Relaxed structures: Ag(111) on La2SiO5(100) (X1 oxyorthosilicate structure)

The metal film is strained to fit the substrate, and the learned potential PET-MAD placed it. DFT then relaxed the substrate's upper half and the film's two nearest planes, with the rest of the film rigid.

The substrate's slab alone (16 La, 40 O and 8 Si atoms), relaxed in r2SCAN+rVV10:
64
Lattice="-7.4629 7.0313 0 -7.4629 -7.0313 0 0 0 27.7105" pbc="T T F"
O -7.01 -4.949 5.517
O -9.521 -3.655 5.5
O -11.643 -1.433 5.518
O -4.18 -1.433 5.518
O -9.131 -0.139 5.501
O -1.668 -0.139 5.501
O -7.01 2.082 5.517
O -9.521 3.376 5.5
La -4.406 -3.76 5.561
La -14.246 -0.244 5.561
La -6.784 -0.244 5.561
La -4.406 3.272 5.561
Si -8.054 -3.838 6.141
Si -10.599 -0.322 6.142
Si -3.137 -0.322 6.142
Si -8.054 3.193 6.141
O -7.038 -2.515 6.192
O -11.616 1.001 6.192
O -4.153 1.001 6.192
O -7.038 4.517 6.192
O -8.333 -4.089 7.774
O -4.633 -3.725 7.822
O -10.321 -0.572 7.774
O -2.858 -0.572 7.774
O -14.023 -0.21 7.823
O -6.56 -0.21 7.823
O -8.333 2.943 7.774
O -4.633 3.306 7.822
La -6.54 -2.526 8.697
La -12.117 0.99 8.697
La -4.654 0.99 8.697
La -6.54 4.506 8.697
La -10.256 -2.745 8.993
La -8.4 0.771 8.993
La -0.937 0.771 8.993
La -10.256 4.287 8.993
O -8.354 -1.576 9.84
O -10.302 1.939 9.839
O -2.839 1.939 9.839
O -8.354 5.455 9.84
O -6.592 -4.746 9.889
O -12.065 -1.23 9.888
O -4.602 -1.23 9.888
O -6.592 2.285 9.889
O -7.892 -6.292 11.488
Si -6.869 -4.974 11.528
O -10.765 -2.777 11.488
O -3.302 -2.777 11.488
Si -11.788 -1.459 11.527
Si -4.325 -1.459 11.527
O -7.892 0.739 11.488
Si -6.869 2.057 11.528
O -7.908 -3.852 12.134
La -8.129 -1.538 12.107
O -10.749 -0.337 12.134
O -3.286 -0.337 12.134
La -10.529 1.978 12.107
La -3.066 1.978 12.107
O -7.908 3.179 12.134
La -8.128 5.493 12.107
O -5.788 -1.633 12.178
O -12.87 1.883 12.179
O -5.407 1.883 12.18
O -5.788 5.398 12.178

The strained film alone (60 Ag atoms), relaxed in r2SCAN+rVV10:
60
Lattice="-7.4629 7.0313 0 -7.4629 -7.0313 0 0 0 27.7105" pbc="T T F"
Ag -8.096 -5.511 14.352
Ag -5.609 -4.105 14.352
Ag -8.096 -2.699 14.352
Ag -3.121 -2.699 14.352
Ag -10.584 -1.292 14.352
Ag -5.609 -1.292 14.352
Ag -13.072 0.114 14.352
Ag -8.096 0.114 14.352
Ag -3.121 0.114 14.352
Ag -10.584 1.52 14.352
Ag -5.609 1.52 14.352
Ag -8.096 2.926 14.352
Ag -3.121 2.926 14.352
Ag -5.609 4.333 14.352
Ag -8.096 5.739 14.352
Ag -6.456 -5.512 16.737
Ag -8.944 -4.105 16.737
Ag -11.431 -2.699 16.737
Ag -6.456 -2.699 16.737
Ag -8.944 -1.293 16.737
Ag -3.969 -1.293 16.737
Ag -11.431 0.113 16.737
Ag -6.456 0.113 16.737
Ag -1.481 0.113 16.737
Ag -8.944 1.52 16.737
Ag -3.969 1.52 16.737
Ag -11.431 2.926 16.737
Ag -6.456 2.926 16.737
Ag -8.944 4.332 16.737
Ag -6.456 5.738 16.737
Ag -7.299 -4.104 19.109
Ag -9.787 -2.697 19.109
Ag -4.811 -2.697 19.109
Ag -12.274 -1.291 19.109
Ag -7.299 -1.291 19.109
Ag -2.324 -1.291 19.109
Ag -14.762 0.115 19.109
Ag -9.787 0.115 19.109
Ag -4.811 0.115 19.109
Ag -12.274 1.521 19.109
Ag -7.299 1.521 19.109
Ag -2.324 1.521 19.109
Ag -9.787 2.928 19.109
Ag -4.811 2.928 19.109
Ag -7.299 4.334 19.109
Ag -8.128 -5.51 21.462
Ag -5.641 -4.104 21.462
Ag -8.128 -2.697 21.462
Ag -3.153 -2.697 21.462
Ag -10.616 -1.291 21.462
Ag -5.641 -1.291 21.462
Ag -13.104 0.115 21.462
Ag -8.128 0.115 21.462
Ag -3.153 0.115 21.462
Ag -10.616 1.521 21.462
Ag -5.641 1.521 21.462
Ag -8.128 2.928 21.462
Ag -3.153 2.928 21.462
Ag -5.641 4.334 21.462
Ag -8.128 5.74 21.462
